Relaxed structures from a DFT study of these cases:
- a 2-atom Cu cluster on bare NiAl(110)
- a single Cu adatom on bare NiAl(110)
- a 3-atom Cu cluster on bare NiAl(110)
- a 4-atom Cu cluster on bare NiAl(110)
- a 5-atom Cu cluster on bare NiAl(110)
- a 6-atom Cu cluster on bare NiAl(110)

They can include metastable forms and reference structures, such as a clean host or a free molecule. Learned potentials proposed many of the starting structures, and made any amorphous part.

A clean slab (32 Al and 32 Ni atoms), relaxed in r2SCAN+rVV10 with the first 32 atoms held:
64
Lattice="11.4299 0 0 -5.7149 8.0822 0 0 0 24.6" pbc="T T F"
Al 1.429 0 2
Al 4.286 0 2
Al 7.144 0 2
Al 10.001 0 2
Ni 0 2.021 2
Ni 2.857 2.021 2
Ni 5.715 2.021 2
Ni 8.572 2.021 2
Al -1.429 4.041 2
Al 1.429 4.041 2
Al 4.286 4.041 2
Al 7.144 4.041 2
Ni -2.857 6.062 2
Ni 0 6.062 2
Ni 2.857 6.062 2
Ni 5.715 6.062 2
Ni 0 0 4.021
Ni 2.857 0 4.021
Ni 5.715 0 4.021
Ni 8.572 0 4.021
Al -1.429 2.021 4.021
Al 1.429 2.021 4.021
Al 4.286 2.021 4.021
Al 7.144 2.021 4.021
Ni -2.857 4.041 4.021
Ni 0 4.041 4.021
Ni 2.857 4.041 4.021
Ni 5.715 4.041 4.021
Al -4.286 6.062 4.021
Al -1.429 6.062 4.021
Al 1.429 6.062 4.021
Al 4.286 6.062 4.021
Al 1.429 0 6.038
Al 4.286 0 6.038
Al 7.144 0 6.038
Al 10.001 0 6.038
Ni 0 2.021 6.01
Ni 2.857 2.021 6.01
Ni 5.715 2.021 6.01
Ni 8.572 2.021 6.01
Al -1.429 4.041 6.038
Al 1.429 4.041 6.038
Al 4.286 4.041 6.038
Al 7.144 4.041 6.038
Ni -2.857 6.062 6.01
Ni 0 6.062 6.01
Ni 2.857 6.062 6.01
Ni 5.715 6.062 6.01
Ni 0 0 7.94
Ni 2.857 0 7.94
Ni 5.715 0 7.94
Ni 8.572 0 7.94
Ni -2.857 4.041 7.94
Ni 0 4.041 7.94
Ni 2.857 4.041 7.94
Ni 5.715 4.041 7.94
Al -1.429 2.021 8.133
Al 1.429 2.021 8.133
Al 4.286 2.021 8.133
Al 7.144 2.021 8.133
Al -4.286 6.062 8.133
Al -1.429 6.062 8.133
Al 1.429 6.062 8.133
Al 4.286 6.062 8.133

A slab (32 Al, 1 Cu and 32 Ni atoms), relaxed in r2SCAN+rVV10 with the first 32 atoms held:
65
Lattice="11.4299 0 0 -5.7149 8.0822 0 0 0 24.6" pbc="T T F"
Al 1.429 0 2
Al 4.286 0 2
Al 7.144 0 2
Al 10.001 0 2
Ni 0 2.021 2
Ni 2.858 2.021 2
Ni 5.715 2.021 2
Ni 8.572 2.021 2
Al -1.429 4.041 2
Al 1.429 4.041 2
Al 4.286 4.041 2
Al 7.144 4.041 2
Ni -2.858 6.062 2
Ni 0 6.062 2
Ni 2.858 6.062 2
Ni 5.715 6.062 2
Ni 0 0 4.021
Ni 2.858 0 4.021
Ni 5.715 0 4.021
Ni 8.572 0 4.021
Al -1.429 2.021 4.021
Al 1.429 2.021 4.021
Al 4.286 2.021 4.021
Al 7.144 2.021 4.021
Ni -2.858 4.041 4.021
Ni 0 4.041 4.021
Ni 2.858 4.041 4.021
Ni 5.715 4.041 4.021
Al -4.286 6.062 4.021
Al -1.429 6.062 4.021
Al 1.429 6.062 4.021
Al 4.286 6.062 4.021
Al 1.429 0 6.035
Al 4.286 0.011 6.034
Al 7.144 0 6.035
Ni -0.009 2.012 6.006
Ni 2.855 2.036 6.029
Ni 5.718 2.036 6.029
Ni 8.581 2.012 6.006
Al -1.429 4.041 6.034
Al 1.403 4.041 6.021
Al 7.169 4.041 6.021
Ni 2.855 6.047 6.029
Ni 5.717 6.047 6.028
Ni -2.849 6.07 6.006
Ni -0.009 6.07 6.006
Al 4.286 8.072 6.034
Al 4.286 4.041 6.057
Ni 2.857 0.004 7.939
Ni 5.716 0.004 7.939
Ni -2.835 4.041 7.945
Ni -0.022 4.042 7.945
Ni 2.758 4.041 7.942
Ni 5.815 4.042 7.942
Ni 2.856 8.078 7.939
Ni 5.716 8.079 7.939
Al 1.409 2.01 8.134
Al 4.286 2.011 8.126
Al 7.164 2.01 8.134
Al 10.001 2.013 8.134
Al -4.266 6.073 8.134
Al -1.429 6.069 8.134
Al 1.409 6.072 8.134
Al 4.286 6.071 8.126
Cu 4.286 4.041 9.7

A clean slab (32 Al and 32 Ni atoms), relaxed in RPBE with the first 32 atoms held:
64
Lattice="11.4299 0 0 -5.7149 8.0822 0 0 0 24.6" pbc="T T F"
Al 1.429 0 2
Al 4.286 0 2
Al 7.144 0 2
Al 10.001 0 2
Ni 0 2.021 2
Ni 2.857 2.021 2
Ni 5.715 2.021 2
Ni 8.572 2.021 2
Al -1.429 4.041 2
Al 1.429 4.041 2
Al 4.286 4.041 2
Al 7.144 4.041 2
Ni -2.857 6.062 2
Ni 0 6.062 2
Ni 2.857 6.062 2
Ni 5.715 6.062 2
Ni 0 0 4.021
Ni 2.857 0 4.021
Ni 5.715 0 4.021
Ni 8.572 0 4.021
Al -1.429 2.021 4.021
Al 1.429 2.021 4.021
Al 4.286 2.021 4.021
Al 7.144 2.021 4.021
Ni -2.857 4.041 4.021
Ni 0 4.041 4.021
Ni 2.857 4.041 4.021
Ni 5.715 4.041 4.021
Al -4.286 6.062 4.021
Al -1.429 6.062 4.021
Al 1.429 6.062 4.021
Al 4.286 6.062 4.021
Al 1.429 0 6.121
Al 4.286 0 6.121
Al 7.144 0 6.121
Al 10.001 0 6.121
Ni 0 2.021 6.074
Ni 2.857 2.021 6.074
Ni 5.715 2.021 6.074
Ni 8.572 2.021 6.074
Al -1.429 4.041 6.121
Al 1.429 4.041 6.121
Al 4.286 4.041 6.121
Al 7.144 4.041 6.121
Ni -2.857 6.062 6.074
Ni 0 6.062 6.074
Ni 2.857 6.062 6.074
Ni 5.715 6.062 6.074
Ni 0 0 8.099
Ni 2.857 0 8.099
Ni 5.715 0 8.099
Ni 8.572 0 8.099
Ni -2.857 4.041 8.099
Ni 0 4.041 8.099
Ni 2.857 4.041 8.099
Ni 5.715 4.041 8.099
Al -1.429 2.021 8.288
Al 1.429 2.021 8.288
Al 4.286 2.021 8.288
Al 7.144 2.021 8.288
Al -4.286 6.062 8.288
Al -1.429 6.062 8.288
Al 1.429 6.062 8.288
Al 4.286 6.062 8.288

A slab (32 Al, 1 Cu and 32 Ni atoms), relaxed in RPBE with the first 32 atoms held:
65
Lattice="11.4299 0 0 -5.7149 8.0822 0 0 0 24.6" pbc="T T F"
Al 1.429 0 2
Al 4.286 0 2
Al 7.144 0 2
Al 10.001 0 2
Ni 0 2.021 2
Ni 2.858 2.021 2
Ni 5.715 2.021 2
Ni 8.572 2.021 2
Al -1.429 4.041 2
Al 1.429 4.041 2
Al 4.286 4.041 2
Al 7.144 4.041 2
Ni -2.858 6.062 2
Ni 0 6.062 2
Ni 2.858 6.062 2
Ni 5.715 6.062 2
Ni 0 0 4.021
Ni 2.858 0 4.021
Ni 5.715 0 4.021
Ni 8.572 0 4.021
Al -1.429 2.021 4.021
Al 1.429 2.021 4.021
Al 4.286 2.021 4.021
Al 7.144 2.021 4.021
Ni -2.858 4.041 4.021
Ni 0 4.041 4.021
Ni 2.858 4.041 4.021
Ni 5.715 4.041 4.021
Al -4.286 6.062 4.021
Al -1.429 6.062 4.021
Al 1.429 6.062 4.021
Al 4.286 6.062 4.021
Al 1.429 0 6.117
Al 4.286 0.011 6.115
Al 7.144 0 6.117
Ni -0.009 2.012 6.07
Ni 2.855 2.035 6.097
Ni 5.718 2.035 6.097
Ni 8.581 2.012 6.07
Al -1.429 4.041 6.117
Al 1.405 4.041 6.104
Al 4.286 4.041 6.135
Al 7.168 4.041 6.104
Ni 2.855 6.048 6.097
Ni 5.718 6.048 6.097
Ni -2.848 6.07 6.07
Ni -0.009 6.07 6.07
Al 4.286 8.071 6.115
Ni 2.858 0.007 8.095
Ni 5.714 0.007 8.095
Ni -2.834 4.041 8.103
Ni -0.023 4.041 8.103
Ni 2.763 4.041 8.096
Ni 5.81 4.042 8.096
Ni 2.858 8.075 8.095
Ni 5.714 8.075 8.095
Al 1.407 2.009 8.289
Al 4.286 2.019 8.282
Al 7.166 2.01 8.289
Al 10.001 2.012 8.29
Al -4.264 6.073 8.289
Al -1.429 6.071 8.29
Al 1.407 6.073 8.289
Al 4.286 6.064 8.282
Cu 4.286 4.042 9.951

A slab (32 Al, 2 Cu and 32 Ni atoms), relaxed in r2SCAN+rVV10 with the first 32 atoms held:
66
Lattice="11.4299 0 0 -5.7149 8.0822 0 0 0 24.6" pbc="T T F"
Al 1.429 0 2
Al 4.286 0 2
Al 7.144 0 2
Al 10.001 0 2
Ni 0 2.021 2
Ni 2.858 2.021 2
Ni 5.715 2.021 2
Ni 8.572 2.021 2
Al -1.429 4.041 2
Al 1.429 4.041 2
Al 4.286 4.041 2
Al 7.144 4.041 2
Ni -2.858 6.062 2
Ni 0 6.062 2
Ni 2.858 6.062 2
Ni 5.715 6.062 2
Ni 0 0 4.021
Ni 2.858 0 4.021
Ni 5.715 0 4.021
Ni 8.572 0 4.021
Al -1.429 2.021 4.021
Al 1.429 2.021 4.021
Al 4.286 2.021 4.021
Al 7.144 2.021 4.021
Ni -2.858 4.041 4.021
Ni 0 4.041 4.021
Ni 2.858 4.041 4.021
Ni 5.715 4.041 4.021
Al -4.286 6.062 4.021
Al -1.429 6.062 4.021
Al 1.429 6.062 4.021
Al 4.286 6.062 4.021
Al 4.264 0 6.036
Ni 0.008 2.028 6.005
Ni 2.826 2.028 6.003
Ni 5.707 2.008 6.037
Ni 8.608 2.012 6.013
Al -1.416 4.05 6.032
Al 1.424 4.058 6.035
Ni 5.719 6.04 6.024
Ni -2.864 6.053 6.011
Ni 0.003 6.081 6.036
Ni 2.858 6.071 6.039
Al -4.296 8.074 6.027
Al 4.313 8.073 6.02
Al 7.145 0.001 6.066
Al 4.283 4.038 6.057
Al 7.139 4.033 6.053
Ni -2.808 4.056 7.939
Ni -5.696 8.069 7.949
Ni -2.916 8.066 7.942
Ni 5.615 0.027 7.985
Al 7.245 2.034 8.026
Ni 5.703 4.022 8.015
Ni 0.006 4.067 7.951
Ni 2.812 4.063 7.953
Ni 2.974 8.065 7.953
Al -1.384 2.029 8.146
Al 1.402 2.028 8.146
Al 4.177 2.024 8.079
Al 7.137 6.038 8.145
Al -1.439 6.072 8.141
Al 4.302 6.039 8.156
Al 1.428 6.094 8.174
Cu 7.138 0.218 9.726
Cu 5.775 2.328 9.823

A slab (32 Al, 2 Cu and 32 Ni atoms), relaxed in r2SCAN+rVV10 with the first 32 atoms held:
66
Lattice="11.4299 0 0 -5.7149 8.0822 0 0 0 24.6" pbc="T T F"
Al 1.429 0 2
Al 4.286 0 2
Al 7.144 0 2
Al 10.001 0 2
Ni 0 2.021 2
Ni 2.858 2.021 2
Ni 5.715 2.021 2
Ni 8.572 2.021 2
Al -1.429 4.041 2
Al 1.429 4.041 2
Al 4.286 4.041 2
Al 7.144 4.041 2
Ni -2.858 6.062 2
Ni 0 6.062 2
Ni 2.858 6.062 2
Ni 5.715 6.062 2
Ni 0 0 4.021
Ni 2.858 0 4.021
Ni 5.715 0 4.021
Ni 8.572 0 4.021
Al -1.429 2.021 4.021
Al 1.429 2.021 4.021
Al 4.286 2.021 4.021
Al 7.144 2.021 4.021
Ni -2.858 4.041 4.021
Ni 0 4.041 4.021
Ni 2.858 4.041 4.021
Ni 5.715 4.041 4.021
Al -4.286 6.062 4.021
Al -1.429 6.062 4.021
Al 1.429 6.062 4.021
Al 4.286 6.062 4.021
Al 1.413 0.001 6.035
Al 4.256 0 6.022
Al 7.174 0 6.022
Al 10.017 0 6.035
Ni 0 2.031 6.013
Ni 2.847 2.018 6.027
Ni 5.715 1.998 6.049
Ni 8.583 2.018 6.026
Al -1.427 4.049 6.035
Al 1.428 4.048 6.035
Al 4.287 4.034 6.035
Al 7.142 4.034 6.035
Ni -2.868 6.064 6.027
Ni 0.001 6.084 6.049
Ni 2.869 6.064 6.027
Ni 5.714 6.052 6.013
Ni 5.716 0.001 7.88
Ni -2.857 4.041 7.942
Ni 0 4.045 7.946
Ni 2.858 4.041 7.942
Ni 5.714 4.038 7.946
Ni 0 0 7.958
Ni 8.632 0.002 7.97
Ni -2.917 8.081 7.97
Al -1.417 2.031 8.146
Al 1.419 2.031 8.148
Al 4.266 2.046 8.138
Al 7.163 2.046 8.137
Al -1.448 6.037 8.137
Al 1.449 6.037 8.138
Al 4.295 6.052 8.148
Al 7.132 6.052 8.146
Cu 4.394 0 9.758
Cu 1.321 8.079 9.759

A slab (32 Al, 2 Cu and 32 Ni atoms), relaxed in RPBE with the first 32 atoms held:
66
Lattice="11.4299 0 0 -5.7149 8.0822 0 0 0 24.6" pbc="T T F"
Al 1.429 0 2
Al 4.286 0 2
Al 7.144 0 2
Al 10.001 0 2
Ni 0 2.021 2
Ni 2.858 2.021 2
Ni 5.715 2.021 2
Ni 8.572 2.021 2
Al -1.429 4.041 2
Al 1.429 4.041 2
Al 4.286 4.041 2
Al 7.144 4.041 2
Ni -2.858 6.062 2
Ni 0 6.062 2
Ni 2.858 6.062 2
Ni 5.715 6.062 2
Ni 0 0 4.021
Ni 2.858 0 4.021
Ni 5.715 0 4.021
Ni 8.572 0 4.021
Al -1.429 2.021 4.021
Al 1.429 2.021 4.021
Al 4.286 2.021 4.021
Al 7.144 2.021 4.021
Ni -2.858 4.041 4.021
Ni 0 4.041 4.021
Ni 2.858 4.041 4.021
Ni 5.715 4.041 4.021
Al -4.286 6.062 4.021
Al -1.429 6.062 4.021
Al 1.429 6.062 4.021
Al 4.286 6.062 4.021
Al 1.413 0 6.115
Al 4.259 0 6.101
Al 7.171 0 6.1
Al 10.017 0 6.115
Ni 0 2.031 6.075
Ni 2.846 2.018 6.091
Ni 5.715 1.998 6.119
Ni 8.584 2.018 6.091
Al 1.428 4.05 6.113
Al 4.288 4.033 6.113
Al 7.142 4.033 6.113
Al -1.427 4.05 6.113
Ni -2.869 6.064 6.091
Ni 0 6.085 6.119
Ni 2.869 6.064 6.091
Ni 5.715 6.051 6.075
Ni 5.716 0.001 8.037
Ni 0 0 8.112
Ni 2.796 0 8.117
Ni 8.633 0.001 8.117
Ni -2.857 4.042 8.094
Ni 0 4.048 8.097
Ni 2.858 4.041 8.094
Ni 5.715 4.034 8.097
Al -1.417 2.031 8.296
Al 1.417 2.031 8.296
Al 4.265 2.04 8.289
Al 7.164 2.04 8.288
Al -1.449 6.043 8.288
Al 1.449 6.042 8.289
Al 4.298 6.052 8.296
Al 7.131 6.052 8.296
Cu 4.383 0 9.999
Cu 1.335 8.08 10

A slab (32 Al, 3 Cu and 32 Ni atoms), relaxed in r2SCAN+rVV10 with the first 32 atoms held:
67
Lattice="11.4299 0 0 -5.7149 8.0822 0 0 0 24.6" pbc="T T F"
Al 1.429 0 2
Al 4.286 0 2
Al 7.144 0 2
Al 10.001 0 2
Ni 0 2.021 2
Ni 2.858 2.021 2
Ni 5.715 2.021 2
Ni 8.572 2.021 2
Al -1.429 4.041 2
Al 1.429 4.041 2
Al 4.286 4.041 2
Al 7.144 4.041 2
Ni -2.858 6.062 2
Ni 0 6.062 2
Ni 2.858 6.062 2
Ni 5.715 6.062 2
Ni 0 0 4.021
Ni 2.858 0 4.021
Ni 5.715 0 4.021
Ni 8.572 0 4.021
Al -1.429 2.021 4.021
Al 1.429 2.021 4.021
Al 4.286 2.021 4.021
Al 7.144 2.021 4.021
Ni -2.858 4.041 4.021
Ni 0 4.041 4.021
Ni 2.858 4.041 4.021
Ni 5.715 4.041 4.021
Al -4.286 6.062 4.021
Al -1.429 6.062 4.021
Al 1.429 6.062 4.021
Al 4.286 6.062 4.021
Al 1.438 0.008 6.032
Al 4.277 0.008 6.032
Ni -0.01 2.014 6.023
Ni 2.858 2.032 6.03
Ni 5.725 2.014 6.023
Ni 8.572 1.995 6.024
Al -1.444 4.03 6.036
Al 1.394 4.034 6.019
Al 4.321 4.035 6.019
Al 7.159 4.03 6.036
Ni 2.857 6.032 6.048
Ni -2.857 6.062 6.01
Ni -0.033 6.059 6.011
Ni 5.748 6.058 6.011
Al 1.431 8.071 6.048
Al 4.284 8.071 6.048
Ni 0.045 0.012 7.941
Ni 5.67 0.012 7.943
Ni 2.857 4.001 7.865
Ni 2.858 0.01 7.951
Ni -0.054 4.02 7.975
Ni 5.769 4.02 7.975
Ni 8.572 4.025 7.955
Ni 2.857 8.072 8.005
Al 7.151 2.003 8.139
Al 9.994 2.003 8.14
Al -4.26 6.058 8.145
Al -1.455 6.057 8.144
Al 1.34 6.085 8.053
Al 4.375 6.085 8.052
Al 1.417 2.018 8.154
Al 4.298 2.019 8.154
Cu 1.58 4.308 9.787
Cu 4.135 4.306 9.787
Cu 2.858 6.446 9.883

A slab (32 Al, 3 Cu and 32 Ni atoms), relaxed in r2SCAN+rVV10 with the first 32 atoms held:
67
Lattice="11.4299 0 0 -5.7149 8.0822 0 0 0 24.6" pbc="T T F"
Al 1.429 0 2
Al 4.286 0 2
Al 7.144 0 2
Al 10.001 0 2
Ni 0 2.021 2
Ni 2.858 2.021 2
Ni 5.715 2.021 2
Ni 8.572 2.021 2
Al -1.429 4.041 2
Al 1.429 4.041 2
Al 4.286 4.041 2
Al 7.144 4.041 2
Ni -2.858 6.062 2
Ni 0 6.062 2
Ni 2.858 6.062 2
Ni 5.715 6.062 2
Ni 0 0 4.021
Ni 2.858 0 4.021
Ni 5.715 0 4.021
Ni 8.572 0 4.021
Al -1.429 2.021 4.021
Al 1.429 2.021 4.021
Al 4.286 2.021 4.021
Al 7.144 2.021 4.021
Ni -2.858 4.041 4.021
Ni 0 4.041 4.021
Ni 2.858 4.041 4.021
Ni 5.715 4.041 4.021
Al -4.286 6.062 4.021
Al -1.429 6.062 4.021
Al 1.429 6.062 4.021
Al 4.286 6.062 4.021
Al 1.428 0.006 6.039
Al 10.004 0.006 6.039
Ni 0 2.035 6.037
Ni 2.865 2.02 6.025
Ni 5.714 2.014 6.019
Ni 8.565 2.02 6.027
Al -1.462 4.042 6.016
Al 1.462 4.041 6.016
Al 4.292 4.041 6.046
Al 7.138 4.042 6.046
Ni 0 6.048 6.037
Ni -2.865 6.063 6.026
Ni 2.865 6.063 6.027
Ni 5.715 6.068 6.019
Al -1.428 8.077 6.04
Al 1.426 8.077 6.039
Ni 0 0.008 7.949
Ni 2.857 0 7.944
Ni 8.572 0 7.945
Ni 0 4.041 7.851
Ni 0 8.075 7.949
Ni 2.871 4.041 7.989
Ni 5.715 4.041 7.957
Ni 8.559 4.042 7.989
Al 7.138 2.017 8.148
Al 4.292 6.066 8.148
Al 1.447 2.008 8.156
Al 4.289 2.016 8.15
Al 9.985 2.01 8.154
Al -4.289 6.067 8.15
Al -1.447 6.074 8.156
Al 1.445 6.072 8.154
Cu -1.269 4.042 9.839
Cu 1.269 4.037 9.839
Cu -0.001 4.021 11.771

A slab (32 Al, 3 Cu and 32 Ni atoms), relaxed in r2SCAN+rVV10 with the first 32 atoms held:
67
Lattice="11.4299 0 0 -5.7149 8.0822 0 0 0 24.6" pbc="T T F"
Al 1.429 0 2
Al 4.286 0 2
Al 7.144 0 2
Al 10.001 0 2
Ni 0 2.021 2
Ni 2.858 2.021 2
Ni 5.715 2.021 2
Ni 8.572 2.021 2
Al -1.429 4.041 2
Al 1.429 4.041 2
Al 4.286 4.041 2
Al 7.144 4.041 2
Ni -2.858 6.062 2
Ni 0 6.062 2
Ni 2.858 6.062 2
Ni 5.715 6.062 2
Ni 0 0 4.021
Ni 2.858 0 4.021
Ni 5.715 0 4.021
Ni 8.572 0 4.021
Al -1.429 2.021 4.021
Al 1.429 2.021 4.021
Al 4.286 2.021 4.021
Al 7.144 2.021 4.021
Ni -2.858 4.041 4.021
Ni 0 4.041 4.021
Ni 2.858 4.041 4.021
Ni 5.715 4.041 4.021
Al -4.286 6.062 4.021
Al -1.429 6.062 4.021
Al 1.429 6.062 4.021
Al 4.286 6.062 4.021
Al 1.435 0.001 6.046
Al 4.28 0.001 6.046
Al 7.112 0.003 6.014
Al 10.032 0.003 6.015
Ni 0.007 2.023 6.026
Ni 2.858 2.027 6.018
Ni 5.708 2.022 6.027
Ni 8.572 2.013 6.03
Al -1.431 4.038 6.039
Al 1.43 4.047 6.037
Al 4.286 4.047 6.037
Al 7.145 4.038 6.039
Ni -2.858 6.058 6.019
Ni -0.006 6.063 6.026
Ni 2.858 6.08 6.046
Ni 5.721 6.063 6.026
Ni 8.572 0.008 7.848
Ni -0.002 4.039 7.944
Ni 2.858 4.044 7.943
Ni 5.717 4.039 7.942
Ni 8.573 4.036 7.948
Ni 0.011 0.001 7.983
Ni 2.857 0.001 7.956
Ni 5.705 0.002 7.982
Al 1.433 2.024 8.147
Al 4.284 2.024 8.149
Al -4.285 6.058 8.149
Al -1.433 6.06 8.148
Al -1.418 2.029 8.151
Al 7.13 2.031 8.154
Al 1.411 6.042 8.153
Al 4.305 6.04 8.154
Cu 1.585 8.019 9.833
Cu 4.129 8.013 9.832
Cu 2.857 7.423 11.665

A slab (32 Al, 3 Cu and 32 Ni atoms), relaxed in RPBE with the first 32 atoms held:
67
Lattice="11.4299 0 0 -5.7149 8.0822 0 0 0 24.6" pbc="T T F"
Al 1.429 0 2
Al 4.286 0 2
Al 7.144 0 2
Al 10.001 0 2
Ni 0 2.021 2
Ni 2.858 2.021 2
Ni 5.715 2.021 2
Ni 8.572 2.021 2
Al -1.429 4.041 2
Al 1.429 4.041 2
Al 4.286 4.041 2
Al 7.144 4.041 2
Ni -2.858 6.062 2
Ni 0 6.062 2
Ni 2.858 6.062 2
Ni 5.715 6.062 2
Ni 0 0 4.021
Ni 2.858 0 4.021
Ni 5.715 0 4.021
Ni 8.572 0 4.021
Al -1.429 2.021 4.021
Al 1.429 2.021 4.021
Al 4.286 2.021 4.021
Al 7.144 2.021 4.021
Ni -2.858 4.041 4.021
Ni 0 4.041 4.021
Ni 2.858 4.041 4.021
Ni 5.715 4.041 4.021
Al -4.286 6.062 4.021
Al -1.429 6.062 4.021
Al 1.429 6.062 4.021
Al 4.286 6.062 4.021
Al 1.437 0.006 6.111
Al 4.278 0.006 6.111
Ni -0.01 2.012 6.091
Ni 2.858 2.03 6.101
Ni 5.725 2.012 6.091
Ni 8.572 1.993 6.088
Al -1.444 4.029 6.115
Al 1.398 4.032 6.097
Al 4.317 4.032 6.097
Al 7.159 4.029 6.115
Ni 2.857 6.032 6.132
Ni -2.857 6.062 6.073
Ni -0.027 6.056 6.082
Ni 5.742 6.056 6.082
Al 1.431 8.068 6.126
Al 4.284 8.068 6.126
Ni 2.857 4.003 8.02
Ni 0.042 0.007 8.094
Ni 2.857 0.009 8.103
Ni 5.673 0.007 8.094
Ni -0.057 4.017 8.123
Ni 5.772 4.017 8.123
Ni 8.573 4.023 8.109
Al 1.351 6.075 8.217
Al 4.364 6.075 8.217
Ni 2.858 8.069 8.154
Al 1.416 2.017 8.312
Al 4.299 2.017 8.312
Al 7.152 1.998 8.292
Al 9.993 1.998 8.292
Al -4.259 6.056 8.299
Al -1.456 6.056 8.299
Cu 1.557 4.289 10.031
Cu 4.158 4.288 10.031
Cu 2.858 6.489 10.136

A slab (32 Al, 3 Cu and 32 Ni atoms), relaxed in RPBE with the first 32 atoms held:
67
Lattice="11.4299 0 0 -5.7149 8.0822 0 0 0 24.6" pbc="T T F"
Al 1.429 0 2
Al 4.286 0 2
Al 7.144 0 2
Al 10.001 0 2
Ni 0 2.021 2
Ni 2.858 2.021 2
Ni 5.715 2.021 2
Ni 8.572 2.021 2
Al -1.429 4.041 2
Al 1.429 4.041 2
Al 4.286 4.041 2
Al 7.144 4.041 2
Ni -2.858 6.062 2
Ni 0 6.062 2
Ni 2.858 6.062 2
Ni 5.715 6.062 2
Ni 0 0 4.021
Ni 2.858 0 4.021
Ni 5.715 0 4.021
Ni 8.572 0 4.021
Al -1.429 2.021 4.021
Al 1.429 2.021 4.021
Al 4.286 2.021 4.021
Al 7.144 2.021 4.021
Ni -2.858 4.041 4.021
Ni 0 4.041 4.021
Ni 2.858 4.041 4.021
Ni 5.715 4.041 4.021
Al -4.286 6.062 4.021
Al -1.429 6.062 4.021
Al 1.429 6.062 4.021
Al 4.286 6.062 4.021
Al 1.428 0.007 6.116
Al 10.002 0.007 6.116
Ni 0 2.036 6.102
Ni 2.865 2.021 6.087
Ni 5.715 2.014 6.078
Ni 8.565 2.021 6.087
Al -1.459 4.042 6.095
Al 1.459 4.041 6.095
Al 4.293 4.041 6.126
Al 7.137 4.042 6.126
Ni 0 6.047 6.102
Ni -2.865 6.062 6.087
Ni 2.865 6.062 6.087
Ni 5.715 6.069 6.078
Al -1.428 8.076 6.116
Al 1.428 8.076 6.116
Ni 0 4.042 8.006
Ni 0 0.009 8.096
Ni 2.857 0 8.094
Ni 8.572 0 8.094
Ni 2.874 4.042 8.137
Ni 5.715 4.042 8.108
Ni 8.556 4.042 8.137
Ni 0 8.074 8.096
Al 1.446 2.013 8.305
Al 4.291 2.017 8.295
Al 7.138 2.017 8.294
Al 9.984 2.014 8.304
Al -1.446 6.069 8.305
Al 1.445 6.069 8.304
Al 4.292 6.066 8.294
Al 7.139 6.066 8.295
Cu -1.283 4.041 10.08
Cu 1.283 4.038 10.081
Cu -0.001 4.022 12.097

A slab (32 Al, 4 Cu and 32 Ni atoms), relaxed in r2SCAN+rVV10 with the first 32 atoms held:
68
Lattice="11.4299 0 0 -5.7149 8.0822 0 0 0 24.6" pbc="T T F"
Al 1.429 0 2
Al 4.286 0 2
Al 7.144 0 2
Al 10.001 0 2
Ni 0 2.021 2
Ni 2.858 2.021 2
Ni 5.715 2.021 2
Ni 8.572 2.021 2
Al -1.429 4.041 2
Al 1.429 4.041 2
Al 4.286 4.041 2
Al 7.144 4.041 2
Ni -2.858 6.062 2
Ni 0 6.062 2
Ni 2.858 6.062 2
Ni 5.715 6.062 2
Ni 0 0 4.021
Ni 2.858 0 4.021
Ni 5.715 0 4.021
Ni 8.572 0 4.021
Al -1.429 2.021 4.021
Al 1.429 2.021 4.021
Al 4.286 2.021 4.021
Al 7.144 2.021 4.021
Ni -2.858 4.041 4.021
Ni 0 4.041 4.021
Ni 2.858 4.041 4.021
Ni 5.715 4.041 4.021
Al -4.286 6.062 4.021
Al -1.429 6.062 4.021
Al 1.429 6.062 4.021
Al 4.286 6.062 4.021
Al 1.424 0.012 6.038
Al 4.279 0.001 6.042
Ni 0 2.028 6.039
Ni 2.865 2.017 6.031
Ni 5.716 2.001 6.029
Ni 8.567 2.006 6.041
Al -1.466 4.029 6.025
Al 1.462 4.029 6.014
Al 4.305 4.033 6.039
Al 7.138 4.033 6.041
Ni -0.04 6.038 6.027
Ni -2.882 6.062 6.025
Ni 2.905 6.061 6.013
Ni 5.723 6.069 6.025
Al 1.427 8.078 6.049
Al 10.011 0.007 6.051
Ni 0.004 3.991 7.873
Al 1.429 6.054 7.925
Ni 0.02 0.025 7.97
Ni 2.819 0.026 7.95
Ni 5.69 0.01 7.994
Ni 8.606 0.022 7.999
Ni 2.921 4.035 7.979
Ni 5.732 4.031 7.961
Ni 8.529 4.028 8
Al -1.506 6.101 8.087
Al 1.452 2.037 8.194
Al 4.289 2.018 8.159
Al 7.134 2.012 8.154
Al 9.991 2.024 8.172
Al 4.333 6.06 8.158
Al 7.133 6.069 8.156
Cu -1.219 4.337 9.799
Cu 1.35 4.4 9.805
Cu 0.103 6.506 9.909
Cu 2.588 6.586 9.891
